Relaxed point defects in LuCsO2 (P63/mmc)

Each is one defect in a periodic cell, named by the atoms that it adds and removes. Nearby atoms may have rearranged, and its site needn't be the most stable one. Unless it was free, the lattice is the bulk crystal's, which may come from another functional.

Lu in place of one Cs atom (Cs17Lu19O36, charge +1, atomic moments summing to 0.4 μB), loosely relaxed in r2SCAN:
72
Lattice="10.3868 0 0 5.1934 8.9952 0 0 0 13.5985" pbc="T T T"
Lu 1.811 3.043 0.191
Lu 8.576 3.042 0.187
Lu 5.193 8.901 0.186
O 10.387 7.994 1.033
O 3.464 1.954 1.087
O 6.923 1.954 1.087
O 5.193 4.995 1.08
O 8.691 5.018 1.086
O 12.082 5.019 1.087
O 6.962 8.013 1.084
O 13.811 8.013 1.086
O 10.387 1.997 1.155
Cs 5.197 1.006 3.389
Cs 8.652 6.996 3.389
Cs 12.126 6.997 3.39
Cs 1.729 1.006 3.476
Cs 8.663 1.003 3.477
Cs 3.465 4.002 3.458
Cs 6.925 4.003 3.457
Cs 10.393 3.995 3.477
Cs 5.197 7 3.457
O 6.91 2.018 5.647
O 8.632 4.996 5.647
O 6.911 7.977 5.647
O 10.381 7.993 5.603
O 13.856 7.974 5.647
O 3.467 2.017 5.651
O 10.384 1.999 5.683
O 5.188 4.996 5.662
O 12.134 4.994 5.653
Lu 10.384 6.007 6.742
Lu 8.662 8.992 6.743
Lu 12.107 8.992 6.743
Lu 10.383 0.02 6.82
Lu 5.19 2.995 6.778
Lu 8.67 2.988 6.821
Lu 12.096 2.987 6.826
Lu 6.925 5.998 6.771
Lu 13.842 5.999 6.778
O 1.779 0.965 7.818
O 8.602 0.969 7.811
O 10.381 4.059 7.82
O 5.192 0.99 7.861
O 3.463 4 7.894
O 6.919 4.001 7.892
O 5.192 6.993 7.892
O 8.658 7 7.867
O 12.108 7.003 7.862
Cs 3.403 2.008 10.081
Cs 6.987 2.005 10.08
Cs 8.681 4.944 10.068
Cs 12.096 4.943 10.079
Cs 6.891 8.044 10.066
Cs 10.392 8 10.139
Cs 13.884 8.045 10.077
Cs 5.187 4.995 10.204
Lu 10.384 1.993 11.426
O 1.568 1.09 12.433
O 8.817 1.09 12.436
O 10.386 3.805 12.432
O 5.194 0.99 12.481
O 3.437 3.98 12.542
O 6.949 3.981 12.541
O 5.193 7.022 12.541
O 8.664 6.999 12.478
O 12.111 6.999 12.482
Lu 5.194 3.002 13.569
Lu 3.468 5.991 13.567
Lu 6.919 5.991 13.564
Lu 10.386 6.04 13.567
Lu 8.693 8.972 13.566
Lu 12.081 8.973 13.568
